Relaxed point defects in GaIn3O6 (Cm)

Each is one defect in a periodic cell, named by the atoms that it adds and removes. Nearby atoms may have rearranged, and its site needn't be the most stable one. Unless it was free, the lattice is the bulk crystal's, which may come from another functional.

One interstitial In atom (Ga9In28O54, charge +1), loosely relaxed in r2SCAN:
91
Lattice="0 9.9207 0 7.8893 4.9603 -6.0567 -11.8051 0 -6.1082" pbc="T T T"
In -5.391 8.264 -11.025
O -4.402 6.58 -10.525
O -4.403 9.95 -10.523
O -4.375 13.224 -10.475
In -2.361 6.605 -10.181
In -2.363 9.924 -10.181
In -2.295 13.225 -10.246
O -0.282 6.648 -9.58
O -0.286 9.879 -9.577
O -0.208 13.228 -9.562
O -6.848 4.912 -9.533
O -6.78 8.265 -9.486
O -6.848 11.617 -9.533
O -2.425 4.959 -8.663
O -2.424 11.57 -8.663
O -2.891 8.265 -8.518
In 0.502 8.265 -8.409
In -6.867 3.304 -8.108
In -0.177 4.964 -8.127
In -6.962 6.535 -8.121
In -6.961 9.993 -8.119
In -0.175 11.57 -8.127
O -4.877 6.395 -7.578
O -4.878 10.129 -7.577
O -4.76 3.303 -7.473
O 1.96 4.97 -7.436
Ga -4.576 8.261 -7.394
O 1.96 11.563 -7.438
Ga -3.763 4.911 -7.335
O 2.238 8.263 -7.326
Ga -3.764 11.614 -7.337
Ga 2.876 13.228 -7.252
Ga 3.037 6.532 -7.192
Ga 3.033 9.998 -7.193
O -0.387 6.746 -6.977
O -0.384 9.789 -6.975
O -7.477 1.703 -6.876
O -0.636 3.308 -6.904
O -7.478 4.906 -6.878
O -6.618 8.262 -6.865
O 5.816 11.569 -6.85
O 5.817 4.965 -6.85
O 5.858 8.267 -6.836
In -1.926 8.269 -6.644
O -3.875 8.263 -5.562
O -9.933 3.304 -5.455
O -3.31 4.955 -5.514
O -9.806 6.611 -5.514
O -9.809 9.919 -5.514
O -3.318 11.576 -5.514
O 3.379 13.228 -5.467
O 3.485 6.56 -5.404
O 3.479 9.972 -5.404
In -6.757 1.641 -5.05
In -0.189 3.309 -4.958
In -6.765 4.974 -5.048
In 6.356 4.934 -4.925
In -0.088 6.654 -4.912
In -0.086 9.884 -4.909
In 6.355 11.594 -4.926
In -6.506 8.267 -4.827
O 0.867 4.958 -4.44
O 0.994 8.268 -4.357
O 0.867 11.582 -4.439
O -5.853 3.309 -4.202
O -5.754 6.496 -4.225
In 3.02 8.265 -4.165
O -5.752 10.037 -4.225
In -3.669 3.306 -4.131
In 2.908 4.93 -4.125
In -3.66 6.566 -4.093
In -3.658 9.965 -4.093
In 2.909 11.602 -4.126
O -1.581 3.305 -3.463
O -1.575 6.614 -3.464
O -1.573 9.919 -3.462
O -3.72 1.657 -2.621
O 2.727 3.305 -2.606
O -3.72 4.954 -2.619
O 2.761 6.644 -2.569
O -3.791 8.266 -2.649
O 2.763 9.889 -2.566
In -1.539 1.659 -2.007
In -1.539 4.954 -2.007
In -1.597 8.267 -2.003
O 0.559 1.65 -1.433
O 0.559 4.959 -1.434
O 0.518 8.264 -1.401
Ga 1.502 3.304 -1.177
Ga 1.465 6.614 -1.19
Ga 1.465 9.916 -1.19

One interstitial In atom (Ga9In28O54, charge +4, atomic moments summing to 0.9 μB), loosely relaxed in r2SCAN:
91
Lattice="0 9.9207 0 7.8893 4.9603 -6.0567 -11.8051 0 -6.1082" pbc="T T T"
In -5.102 8.144 -11.153
In -5.114 11.702 -11.139
O -4.383 6.258 -10.88
O -4.381 13.588 -10.9
O -4.561 9.923 -10.257
In -2.414 6.622 -10.051
In -2.381 9.923 -10.145
In -2.412 13.228 -10.059
O -6.599 8.059 -9.608
O -6.604 11.78 -9.602
O -0.335 6.605 -9.49
O -0.33 9.927 -9.483
O -0.337 13.238 -9.49
O -6.955 4.959 -9.293
O -2.559 4.962 -8.653
O -2.511 8.269 -8.652
In -6.229 9.918 -8.653
O -2.521 11.581 -8.66
In -6.905 3.276 -7.952
In -0.292 4.964 -8.005
In -6.898 6.647 -7.955
In -0.254 8.277 -8.023
In -0.274 11.571 -8.016
O -4.763 3.27 -7.555
O -4.758 6.656 -7.553
O 1.838 4.959 -7.427
O -4.604 9.922 -7.379
O 1.896 11.608 -7.381
Ga -3.894 4.961 -7.31
O 1.888 8.222 -7.343
Ga 2.841 6.565 -7.224
Ga -3.72 8.231 -7.225
Ga 2.839 9.909 -7.238
Ga -3.726 11.618 -7.228
Ga 2.842 13.278 -7.217
Ga -8.508 9.92 -7.004
O 6.063 4.962 -6.938
O -0.79 3.301 -6.825
O -0.783 6.632 -6.823
O 5.777 8.277 -6.814
O -7.316 8.46 -6.811
O -0.623 9.919 -6.758
O -7.319 11.383 -6.809
O 5.798 11.582 -6.818
O -7.335 4.963 -6.718
O -9.651 9.919 -5.556
O -10.276 3.283 -5.466
O -3.592 4.963 -5.5
O -10.276 6.643 -5.471
O -3.285 8.224 -5.451
O 3.383 9.925 -5.471
O -3.291 11.625 -5.455
O 3.548 6.444 -5.443
O 3.551 13.4 -5.442
In 5.587 4.965 -5.002
In -0.189 3.301 -4.919
In -0.179 6.669 -4.92
In -6.727 1.636 -4.848
In -6.684 4.964 -4.828
In -6.729 8.293 -4.846
In 0.015 9.939 -4.84
O 0.831 4.982 -4.461
O 1.049 11.656 -4.502
O 1.038 8.227 -4.408
O -5.688 9.925 -4.359
O -5.79 3.277 -4.22
O -5.784 6.653 -4.226
In 3.138 8.224 -4.197
In -3.622 9.925 -4.195
In 3.129 11.621 -4.187
In -3.71 3.325 -4.138
In -3.704 6.6 -4.137
In 2.776 4.962 -3.907
O -1.65 3.379 -3.495
O -1.644 6.553 -3.497
O -1.557 9.926 -3.509
O 3.216 9.92 -2.718
O -3.832 1.628 -2.608
O -3.848 4.963 -2.608
O -3.832 8.298 -2.605
O 2.763 3.241 -2.507
O 2.766 6.679 -2.507
In -1.729 1.737 -2.125
In -1.731 8.199 -2.132
In -1.677 4.964 -1.987
O 0.374 1.77 -1.598
O 0.386 8.155 -1.615
O 0.481 4.958 -1.494
Ga 1.369 3.306 -1.239
Ga 1.376 6.603 -1.241
In 0.293 9.929 -0.431

One interstitial In atom (Ga9In28O54, charge +2, atomic moments summing to 0.7 μB), loosely relaxed in r2SCAN:
91
Lattice="0 9.9207 0 7.8893 4.9603 -6.0567 -11.8051 0 -6.1082" pbc="T T T"
In -5.366 8.264 -11.024
O -4.389 6.563 -10.561
O -4.389 9.966 -10.562
O -4.382 13.224 -10.5
In -2.352 6.597 -10.214
In -2.353 9.93 -10.214
In -2.319 13.224 -10.238
O -6.836 4.905 -9.53
O -0.27 6.643 -9.521
O -6.756 8.265 -9.48
O -0.273 9.881 -9.518
O -6.837 11.624 -9.529
O -0.262 13.226 -9.513
O -2.431 4.977 -8.653
O -2.43 11.55 -8.651
O -2.946 8.265 -8.609
In 0.548 8.263 -8.395
In -6.857 3.305 -8.091
In -0.228 4.97 -8.085
In -6.955 6.528 -8.125
In -6.956 10.001 -8.124
In -0.226 11.562 -8.085
O -4.871 6.398 -7.572
O -4.873 10.126 -7.572
O -4.754 3.302 -7.467
O 1.917 4.986 -7.445
Ga -4.611 8.262 -7.378
O 1.917 11.549 -7.443
Ga -3.772 4.912 -7.326
O 2.248 8.265 -7.288
Ga -3.775 11.611 -7.327
Ga 2.842 13.228 -7.271
Ga 3.047 6.522 -7.191
Ga 3.044 10.011 -7.192
O -7.466 1.697 -6.864
O -0.673 3.307 -6.876
O -7.466 4.914 -6.865
O 5.795 4.965 -6.871
O -0.464 6.792 -6.891
O -6.59 8.263 -6.869
O -0.457 9.745 -6.888
O 5.795 11.571 -6.872
In -1.944 8.272 -6.814
O 5.843 8.267 -6.83
O -3.639 8.264 -5.62
O -9.898 3.303 -5.468
O -3.301 4.957 -5.511
O -9.761 6.624 -5.518
O -9.764 9.905 -5.519
O -3.308 11.572 -5.51
O 3.378 13.229 -5.494
O 3.476 6.55 -5.4
O 3.473 9.983 -5.401
In -6.766 1.631 -5.024
In -6.77 4.976 -5.023
In -0.215 3.313 -4.94
In 6.341 4.932 -4.945
In -0.015 6.62 -4.86
In -0.013 9.926 -4.857
In 6.34 11.596 -4.946
In -6.669 8.262 -4.836
O 0.887 4.916 -4.394
O 1.002 8.271 -4.352
O 0.886 11.631 -4.391
O -5.74 6.549 -4.308
O -5.741 9.976 -4.31
O -5.855 3.305 -4.185
In 3.047 8.266 -4.165
In -3.67 3.305 -4.136
In 2.932 4.917 -4.116
In -3.664 6.568 -4.103
In -3.666 9.963 -4.101
In 2.932 11.617 -4.118
O -1.575 6.643 -3.512
O -1.575 9.89 -3.511
O -1.597 3.305 -3.445
O -3.813 8.267 -2.664
O -3.729 1.646 -2.628
O 2.75 3.305 -2.596
O -3.729 4.966 -2.627
O 2.771 6.647 -2.573
O 2.771 9.886 -2.572
In -1.544 1.658 -2.003
In -1.544 4.955 -2.003
In -1.605 8.267 -2.013
O 0.557 1.644 -1.429
O 0.558 4.964 -1.428
O 0.514 8.264 -1.404
Ga 1.504 3.304 -1.188
Ga 1.473 6.618 -1.19
Ga 1.472 9.912 -1.191

O in place of one Ga atom (Ga8In27O55, charge +1), loosely relaxed in r2SCAN:
90
Lattice="0 9.9207 0 7.8893 4.9603 -6.0567 -11.8051 0 -6.1082" pbc="T T T"
In -5.395 8.235 -10.955
In -5.396 11.605 -10.955
In -5.201 4.962 -10.878
O -4.375 9.92 -10.501
In -2.202 6.751 -10.434
In -2.206 13.093 -10.433
O -4.291 6.663 -10.244
In -2.327 9.922 -10.22
O -4.295 13.179 -10.246
O -0.221 6.565 -9.655
O -0.225 13.286 -9.655
O -0.256 9.925 -9.562
O -6.774 4.96 -9.514
O -6.852 8.288 -9.514
O -6.854 11.55 -9.515
O -2.447 8.231 -8.695
O -2.45 11.613 -8.693
In 0.031 4.966 -8.194
In -6.95 3.284 -8.075
In -6.946 6.634 -8.075
In -0.239 8.257 -8.125
In -6.904 9.919 -8.073
In -0.236 11.592 -8.126
O -2.856 4.936 -7.832
O 2.031 4.961 -7.554
O 1.902 8.257 -7.534
O -4.715 9.917 -7.5
O 1.905 11.581 -7.535
Ga 2.888 6.644 -7.288
Ga -3.735 8.31 -7.291
Ga 2.823 9.919 -7.322
Ga -3.74 11.529 -7.291
Ga 2.885 13.197 -7.288
O -5.15 2.795 -7.067
O -5.136 7.113 -7.079
O -0.589 3.375 -6.955
O -0.607 6.553 -6.953
O -3.712 4.968 -6.886
O -0.673 9.925 -6.901
O -7.655 1.58 -6.838
O -7.363 4.96 -6.843
O -7.644 8.336 -6.837
O 5.913 8.254 -6.788
O 5.91 11.587 -6.788
O 6.033 4.962 -6.703
O -9.842 3.416 -5.621
O -3.086 4.968 -5.577
O -9.843 6.509 -5.621
O 3.381 6.638 -5.514
O -3.116 8.267 -5.49
O -10.107 9.922 -5.49
O 3.325 9.918 -5.539
O -3.116 11.58 -5.491
O 3.375 13.201 -5.514
In -6.532 1.713 -5.172
In -6.539 8.227 -5.162
In -0.177 3.318 -4.981
In -6.682 4.971 -4.973
In -0.181 6.6 -4.981
In -0.195 9.919 -4.957
O 0.922 4.961 -4.559
O 0.851 8.257 -4.48
O -5.636 9.93 -4.496
O 0.85 11.581 -4.477
O -5.676 3.337 -4.296
O -5.679 6.604 -4.295
In 2.992 4.959 -4.227
In 2.915 8.276 -4.194
In -3.565 9.923 -4.151
In 2.914 11.56 -4.194
In -3.618 3.232 -4.073
In -3.621 6.693 -4.072
O -1.564 3.332 -3.452
O -1.565 6.59 -3.45
O -1.527 9.921 -3.383
O 2.76 3.331 -2.693
O -3.754 4.96 -2.655
O 2.763 6.591 -2.692
O 2.716 9.919 -2.69
O -3.709 1.633 -2.597
O -3.711 8.293 -2.597
In -1.587 4.961 -1.963
In -1.535 1.643 -1.946
In -1.538 8.279 -1.943
O 0.538 4.965 -1.545
O 0.587 1.675 -1.447
O 0.585 8.252 -1.449
Ga 1.499 3.346 -1.313
Ga 1.498 6.587 -1.314
Ga 1.503 9.925 -1.271

O in place of one Ga atom (Ga8In27O55, charge -1), loosely relaxed in r2SCAN:
90
Lattice="0 9.9207 0 7.8893 4.9603 -6.0567 -11.8051 0 -6.1082" pbc="T T T"
In -5.384 8.273 -10.967
In -5.422 11.565 -10.969
In -5.019 4.967 -10.901
O -4.337 9.931 -10.501
In -2.225 6.617 -10.263
In -2.249 9.93 -10.256
O -4.369 6.733 -10.173
In -2.334 13.214 -10.167
O -4.447 13.11 -10.126
O -0.109 6.655 -9.678
O -0.158 9.969 -9.63
O -0.238 13.186 -9.561
O -6.731 4.924 -9.548
O -6.841 8.248 -9.505
O -6.874 11.487 -9.514
O -2.273 4.99 -8.942
O -2.347 8.281 -8.701
O -2.465 11.537 -8.632
In -0.32 4.99 -8.154
In -0.115 8.265 -8.219
In -6.89 3.234 -8.077
In -6.865 6.545 -8.11
In -0.234 11.569 -8.106
In -6.879 9.884 -8.037
O 1.876 4.957 -7.587
O 1.934 8.275 -7.456
O -4.664 9.772 -7.496
O 1.906 11.547 -7.486
Ga 2.806 6.597 -7.304
Ga -3.521 8.308 -7.259
Ga 2.868 9.916 -7.282
Ga -3.764 11.457 -7.255
Ga 2.774 13.227 -7.288
O -4.696 6.735 -7.185
O -5.214 2.62 -6.978
O -3.87 5.549 -6.955
O -7.732 1.503 -6.85
O -0.6 3.323 -6.863
O -0.604 6.655 -6.898
O -7.311 8.192 -6.851
O -0.658 9.878 -6.931
O -7.212 4.928 -6.809
O 5.899 8.284 -6.796
O 5.873 11.569 -6.797
O 6.035 4.97 -6.685
O -9.925 3.311 -5.565
O -10.468 9.896 -5.598
O -4.017 5.139 -5.511
O 3.305 6.6 -5.514
O -9.935 6.653 -5.545
O 3.401 9.904 -5.504
O -3.07 11.554 -5.474
O 3.267 13.195 -5.502
O -3.044 8.296 -5.447
In -6.559 1.815 -5.216
In -6.405 5.056 -4.96
In -0.123 6.614 -4.957
In -6.707 8.379 -4.952
In -0.273 9.89 -4.98
In -0.091 3.295 -4.929
O -5.603 10.027 -4.595
O 0.873 8.296 -4.481
O 0.861 11.502 -4.492
O 0.927 4.966 -4.44
In 3.021 4.943 -4.182
O -5.695 6.81 -4.204
In 2.926 8.25 -4.17
In 2.908 11.529 -4.155
In -3.628 3.244 -4.139
O -5.689 3.322 -4.141
In -3.597 9.941 -4.12
In -3.629 6.731 -4.044
O -1.587 3.351 -3.486
O -1.566 6.597 -3.459
O -1.554 9.924 -3.372
O 2.714 9.861 -2.655
O -3.736 1.636 -2.575
O 2.779 3.317 -2.649
O -3.75 4.972 -2.648
O 2.789 6.575 -2.624
O -3.748 8.331 -2.547
In -1.569 4.967 -1.991
In -1.6 1.654 -1.94
In -1.592 8.283 -1.928
O 0.533 1.702 -1.584
O 0.527 8.211 -1.574
O 0.551 4.958 -1.493
Ga 1.496 3.31 -1.266
Ga 1.486 6.606 -1.256
Ga 1.388 9.918 -1.34

O in place of one Ga atom (Ga8In27O55, charge -3), loosely relaxed in r2SCAN:
90
Lattice="0 9.9207 0 7.8893 4.9603 -6.0567 -11.8051 0 -6.1082" pbc="T T T"
In -5.089 4.962 -10.851
In -5.432 8.25 -10.903
In -5.421 11.591 -10.902
O -4.412 9.919 -10.414
In -2.24 6.617 -10.228
In -2.343 9.923 -10.196
In -2.238 13.231 -10.235
O -4.404 6.706 -10.106
O -4.403 13.139 -10.105
O -0.097 6.734 -9.778
O -0.098 13.12 -9.774
O -0.238 9.928 -9.673
O -6.821 4.959 -9.556
O -6.963 8.309 -9.537
O -6.962 11.537 -9.544
O -2.163 4.957 -8.924
O -2.454 8.264 -8.639
O -2.443 11.598 -8.623
In -0.156 4.979 -8.306
In -0.145 8.294 -8.233
In -0.149 11.57 -8.23
In -6.974 3.272 -8.11
In -6.979 6.651 -8.107
In -7.009 9.922 -8.065
O 1.998 4.999 -7.772
O 1.971 8.318 -7.571
O 1.971 11.483 -7.607
O -4.748 9.924 -7.528
Ga 2.764 6.637 -7.319
Ga -3.781 8.306 -7.273
Ga 2.901 9.909 -7.281
Ga -3.783 11.538 -7.266
Ga 2.647 13.215 -7.317
O -5.252 2.721 -7.027
O -0.19 6.65 -7.034
O -5.257 7.211 -7.039
O -0.628 9.934 -6.979
O 0.045 13.23 -7.023
O -7.771 1.581 -6.872
O -7.416 4.96 -6.86
O -7.779 8.347 -6.867
O 5.897 8.264 -6.729
O 5.894 11.565 -6.725
O 6.008 4.962 -6.642
O -1.773 4.926 -5.693
O -10.466 9.924 -5.571
O -10.001 3.319 -5.526
O -10.011 6.606 -5.526
O 3.259 6.63 -5.531
O -3.095 8.272 -5.483
O 3.286 9.918 -5.477
O -3.084 11.559 -5.483
O 3.196 13.215 -5.543
In -6.511 1.755 -5.278
O -3.195 4.954 -5.3
In -6.511 8.171 -5.28
In -0.313 3.383 -5.023
In -6.588 4.955 -5.04
In -0.351 6.538 -5.03
In -0.327 9.912 -5
O -5.634 9.923 -4.683
O 0.725 8.236 -4.542
O 0.721 11.588 -4.53
O 0.85 4.976 -4.436
O -5.638 3.338 -4.292
O -5.646 6.58 -4.311
In 2.909 4.963 -4.215
In 2.778 8.26 -4.198
In 2.779 11.578 -4.198
In -3.585 3.248 -4.051
In -3.634 9.912 -4.106
In -3.604 6.664 -4.034
O -1.586 9.91 -3.359
O -1.542 3.261 -3.338
O -1.563 6.657 -3.336
O 2.702 3.328 -2.666
O 2.702 6.595 -2.663
O 2.596 9.919 -2.722
O -3.74 1.63 -2.58
O -3.789 8.292 -2.572
O -3.68 4.947 -2.55
In -1.597 1.64 -1.912
In -1.558 4.956 -1.945
In -1.635 8.276 -1.9
O 0.524 1.691 -1.515
O 0.506 8.23 -1.515
O 0.537 4.96 -1.444
Ga 1.395 9.916 -1.298
Ga 1.469 3.309 -1.243
Ga 1.458 6.618 -1.247

O in place of one Ga atom (Ga8In27O55, charge -2, atomic moments summing to 0.9 μB), loosely relaxed in r2SCAN:
90
Lattice="0 9.9207 0 7.8893 4.9603 -6.0567 -11.8051 0 -6.1082" pbc="T T T"
In -5.436 8.248 -10.944
In -5.43 11.592 -10.945
In -5.13 4.961 -10.847
O -4.42 9.92 -10.469
In -2.239 6.612 -10.233
O -4.388 6.709 -10.175
In -2.359 9.922 -10.194
O -4.387 13.133 -10.176
In -2.237 13.234 -10.239
O -0.092 6.715 -9.753
O -0.094 13.13 -9.755
O -0.254 9.922 -9.641
O -6.818 4.96 -9.545
O -6.933 8.301 -9.542
O -6.933 11.545 -9.546
O -2.179 4.956 -8.909
O -2.46 8.271 -8.641
O -2.452 11.584 -8.629
In -0.147 4.971 -8.327
In -0.169 8.274 -8.216
In -0.172 11.572 -8.217
In -6.964 3.273 -8.097
In -6.967 6.65 -8.096
In -6.964 9.921 -8.071
O 1.95 4.98 -7.664
O 1.963 8.29 -7.557
O 1.967 11.527 -7.579
O -4.739 9.924 -7.516
Ga 2.789 6.615 -7.294
Ga -3.779 8.298 -7.28
Ga 2.877 9.912 -7.292
Ga -3.781 11.548 -7.277
Ga 2.732 13.228 -7.3
O -5.23 2.74 -7.026
O -0.373 6.625 -7.013
O -5.234 7.192 -7.036
O -0.6 9.924 -6.963
O -0.217 13.232 -7.003
O -7.749 1.577 -6.882
O -7.419 4.961 -6.863
O -7.753 8.348 -6.879
O 5.869 8.268 -6.776
O 5.866 11.573 -6.774
O 6.014 4.962 -6.664
O -1.953 4.929 -5.683
O -10.365 9.924 -5.58
O -9.972 3.324 -5.524
O -9.983 6.601 -5.524
O 3.259 6.619 -5.507
O -3.106 8.264 -5.475
O 3.313 9.918 -5.5
O -3.099 11.577 -5.475
O 3.215 13.225 -5.516
In -6.515 1.743 -5.271
O -3.237 4.956 -5.331
In -6.514 8.182 -5.272
In -0.248 3.323 -5.006
In -6.644 4.959 -5.025
In -0.269 6.594 -5.024
In -0.288 9.915 -4.997
O -5.633 9.923 -4.631
O 0.779 8.262 -4.521
O 0.773 11.563 -4.494
O 0.814 4.97 -4.441
O -5.66 3.346 -4.302
O -5.658 6.575 -4.314
In 2.903 4.962 -4.185
In 2.829 8.268 -4.186
In 2.83 11.571 -4.19
In -3.612 9.918 -4.144
In -3.639 3.192 -3.999
In -3.644 6.724 -3.991
O -1.57 3.284 -3.401
O -1.577 6.637 -3.402
O -1.571 9.917 -3.378
O 2.707 3.334 -2.662
O 2.706 6.591 -2.659
O 2.634 9.921 -2.72
O -3.741 1.594 -2.555
O -3.709 4.953 -2.603
O -3.766 8.328 -2.549
In -1.553 4.961 -1.962
In -1.569 1.636 -1.921
In -1.586 8.284 -1.918
O 0.537 1.699 -1.523
O 0.537 4.964 -1.455
O 0.529 8.232 -1.529
Ga 1.432 9.925 -1.301
Ga 1.479 3.317 -1.233
Ga 1.472 6.617 -1.235

O in place of one In atom (Ga9In26O55, charge +1, atomic moments summing to 1.7 μB), loosely relaxed in r2SCAN:
90
Lattice="0 9.9207 0 7.8893 4.9603 -6.0567 -11.8051 0 -6.1082" pbc="T T T"
In -5.37 8.261 -10.992
In -5.375 11.567 -10.981
In -5.338 4.962 -10.942
O -4.287 6.628 -10.528
O -4.337 9.916 -10.477
O -4.314 13.207 -10.493
In -2.24 6.596 -10.248
In -2.288 9.915 -10.193
In -2.259 13.222 -10.242
O -6.836 4.983 -9.526
O -0.204 6.549 -9.529
O -6.805 8.265 -9.522
O -6.81 11.584 -9.509
O -0.226 13.209 -9.484
O -0.228 9.906 -9.348
O -2.435 4.932 -8.694
O -2.398 8.269 -8.663
O -2.392 11.538 -8.624
In -6.841 3.322 -8.051
In -6.855 6.623 -8.066
In -0.219 8.161 -8.078
In -6.811 9.917 -8.057
In -0.275 4.905 -8.021
In -0.247 11.582 -8.007
O -4.694 3.313 -7.554
O -4.697 6.603 -7.565
O 1.877 8.268 -7.58
O 1.858 4.958 -7.526
O -4.673 9.907 -7.544
O 1.835 11.546 -7.455
Ga -3.739 4.963 -7.315
Ga 2.806 6.607 -7.327
Ga -3.738 8.241 -7.321
Ga 2.819 9.91 -7.299
Ga -3.759 11.58 -7.312
Ga 2.787 13.224 -7.303
O -0.746 6.569 -6.854
O -7.265 1.649 -6.834
O -7.312 4.981 -6.828
O 5.877 8.239 -6.799
O -7.274 8.27 -6.827
O 5.853 11.58 -6.783
O -0.63 3.246 -6.731
O 5.839 4.985 -6.735
O -0.568 9.744 -6.503
O -9.844 9.91 -5.567
O -9.765 3.325 -5.508
O -3.247 4.975 -5.517
O -9.798 6.597 -5.514
O 3.128 6.677 -5.483
O -3.255 8.219 -5.527
O 3.294 9.938 -5.491
O -3.282 11.592 -5.524
O 3.142 13.222 -5.47
O -0.063 9.672 -5.208
O 0.715 8.505 -4.968
In -6.627 1.628 -4.933
In -6.776 4.959 -4.9
In -0.293 6.62 -4.924
In -6.677 8.274 -4.916
In -0.078 3.21 -4.806
O -5.681 3.334 -4.452
O 0.816 5.006 -4.411
O -5.714 6.589 -4.387
O -5.596 9.898 -4.44
In -3.613 3.316 -4.167
In -3.517 9.907 -4.201
In 2.895 4.992 -4.139
In -3.648 6.606 -4.138
In 2.942 8.32 -4.146
In 2.959 11.574 -4.115
O 0.842 11.507 -3.934
O -1.581 3.325 -3.413
O -1.588 6.632 -3.383
O -1.579 9.892 -3.359
O -3.79 1.662 -2.627
O 2.805 3.349 -2.591
O -3.781 4.964 -2.608
O 2.732 6.673 -2.642
O -3.813 8.234 -2.602
O 2.808 9.881 -2.62
In -1.606 1.63 -2.006
In -1.605 4.955 -1.951
In -1.637 8.296 -1.945
O 0.608 1.685 -1.519
O 0.554 8.26 -1.519
O 0.555 4.968 -1.416
Ga 1.505 9.898 -1.263
Ga 1.546 3.354 -1.197
Ga 1.487 6.62 -1.21

O in place of one In atom (Ga9In26O55, charge -1), loosely relaxed in r2SCAN:
90
Lattice="0 9.9207 0 7.8893 4.9603 -6.0567 -11.8051 0 -6.1082" pbc="T T T"
In -5.343 4.97 -11.01
O -4.405 9.906 -10.534
O -4.376 13.173 -10.509
O -4.305 6.613 -10.419
In -2.227 6.578 -10.268
In -2.354 9.897 -10.167
In -2.318 13.177 -10.173
O -6.828 4.968 -9.561
O -0.176 6.535 -9.552
O -6.8 8.26 -9.57
O -6.909 11.576 -9.514
O -0.283 9.929 -9.367
O -0.272 13.151 -9.436
O -2.46 4.925 -8.677
O -2.413 8.26 -8.655
O -2.46 11.508 -8.587
In -6.875 3.314 -8.076
In -6.836 6.618 -8.117
In -0.175 8.175 -8.107
In -6.848 9.908 -8.092
In -0.262 4.908 -8.037
In -0.299 11.523 -7.915
O -4.736 3.32 -7.585
O -4.715 9.871 -7.581
O 1.865 4.948 -7.486
O -4.716 6.596 -7.548
O 1.916 8.212 -7.512
O 1.819 11.542 -7.453
Ga -10.264 3.309 -7.275
Ga -3.767 4.957 -7.306
Ga 2.894 6.575 -7.317
Ga -3.75 8.223 -7.317
Ga -10.263 9.85 -7.278
Ga -3.857 11.564 -7.321
Ga 2.779 13.205 -7.283
Ga 2.788 9.898 -7.233
O -7.307 4.991 -6.864
O -0.762 6.584 -6.883
O 6.043 8.159 -6.931
O -7.295 8.251 -6.865
O -7.198 1.637 -6.803
O -0.708 3.273 -6.755
O 5.961 5.054 -6.827
O 5.899 11.594 -6.838
O -0.519 9.67 -6.488
O 0.674 9.776 -5.653
O -9.738 3.345 -5.471
O -3.345 4.96 -5.497
O -9.794 6.574 -5.483
O 3.31 6.643 -5.493
O -3.279 8.203 -5.523
O -9.751 9.819 -5.481
O 3.383 9.966 -5.46
O -3.576 11.587 -5.503
O 3.154 13.208 -5.451
In -0.314 6.869 -4.966
In 6.424 8.203 -4.973
In -6.498 1.602 -4.912
In -0.047 3.369 -4.858
In -6.861 4.967 -4.921
In -6.798 8.251 -4.924
In 6.303 11.549 -4.89
O 0.784 8.646 -4.694
O 0.812 5.209 -4.49
O -5.767 6.588 -4.422
O -5.628 9.797 -4.382
O -5.769 3.382 -4.333
In 2.93 8.301 -4.175
In -3.517 9.892 -4.159
In -3.676 3.322 -4.099
In 2.877 4.996 -4.146
In -3.704 6.602 -4.122
In 2.755 11.562 -4.073
O 0.732 11.798 -3.816
O -1.624 3.394 -3.503
O -1.549 9.851 -3.466
O -1.61 6.643 -3.428
O -3.812 1.643 -2.677
O 2.806 3.376 -2.551
O -3.815 4.98 -2.561
O 2.745 6.667 -2.637
O -3.829 8.214 -2.58
O 2.783 9.866 -2.587
In -1.231 1.607 -2.238
In -1.59 4.96 -1.999
In -1.616 8.33 -1.997
O 0.579 8.231 -1.467
O 0.576 4.946 -1.422
O 0.671 1.612 -1.154
Ga 1.507 6.592 -1.192

O in place of one In atom (Ga9In26O55, charge -3), loosely relaxed in r2SCAN:
90
Lattice="0 9.9207 0 7.8893 4.9603 -6.0567 -11.8051 0 -6.1082" pbc="T T T"
In -5.295 4.956 -11.041
O -4.394 9.897 -10.618
O -4.31 13.176 -10.554
O -4.304 6.638 -10.504
In -2.215 6.613 -10.255
In -2.359 9.91 -10.186
In -2.224 13.208 -10.243
O -6.735 4.951 -9.552
O -0.149 6.622 -9.531
O -6.802 8.268 -9.532
O -6.841 11.566 -9.51
O -0.153 13.212 -9.529
O -0.308 9.919 -9.419
O -2.401 4.955 -8.707
O -2.441 8.217 -8.735
O -2.45 11.611 -8.736
In -6.75 3.287 -8.085
In -0.194 4.968 -8.091
In -6.731 6.627 -8.095
In -0.242 8.24 -8.043
In -6.833 9.918 -8.037
In -0.259 11.594 -8.042
O -4.617 3.293 -7.597
O -4.611 6.624 -7.577
O -4.727 9.916 -7.642
O 1.894 4.958 -7.352
O 1.869 8.26 -7.372
Ga -10.23 3.313 -7.302
Ga -3.712 4.957 -7.329
Ga -3.656 8.358 -7.274
Ga -3.672 11.48 -7.281
O 1.827 11.55 -7.336
Ga 2.899 6.605 -7.247
Ga 2.817 9.912 -7.188
Ga 2.841 13.212 -7.231
O -7.156 4.963 -6.881
O 6.02 5 -6.863
O 6.054 8.189 -6.943
O 5.983 11.596 -6.88
O -7.158 1.669 -6.762
O -0.726 3.325 -6.827
O -0.73 6.608 -6.808
O -7.155 8.24 -6.774
O -0.888 9.917 -6.78
O -2.344 9.915 -6.575
O -9.724 3.357 -5.508
O -3.354 4.957 -5.491
O -9.737 6.552 -5.516
O 3.442 6.614 -5.464
O -9.794 9.895 -5.509
O -3.948 1.728 -5.422
O -3.942 8.198 -5.408
O 3.476 9.948 -5.448
O 3.325 13.193 -5.433
In 6.36 8.216 -4.972
In -6.399 1.673 -4.896
In -0.025 3.263 -4.939
In -6.89 4.969 -4.923
In -0.032 6.818 -4.911
In -6.412 8.25 -4.899
In 6.338 11.571 -4.916
O 0.902 5.032 -4.45
O 0.929 8.421 -4.31
O -5.795 3.453 -4.171
O -5.791 6.479 -4.156
In -3.558 9.93 -4.152
In -3.694 3.359 -4.057
In 2.969 4.962 -4.112
In -3.687 6.556 -4.068
In 2.919 8.277 -4.123
In 2.82 11.532 -4.085
O -5.7 9.917 -4.038
O 0.788 11.632 -4.027
O -1.595 3.356 -3.547
O -1.584 6.608 -3.511
O -1.604 9.876 -3.495
O -3.779 1.7 -2.589
O 2.876 6.585 -2.555
O 2.875 3.336 -2.544
O -3.768 4.963 -2.503
O -3.796 8.195 -2.541
O 2.862 9.909 -2.519
In -1.316 1.606 -2.22
In -1.516 8.302 -2.084
In -1.524 4.958 -2.041
O 0.617 4.948 -1.465
O 0.619 8.23 -1.387
O 0.664 1.645 -1.285
Ga 1.563 6.588 -1.205
Ga 1.538 9.883 -1.2
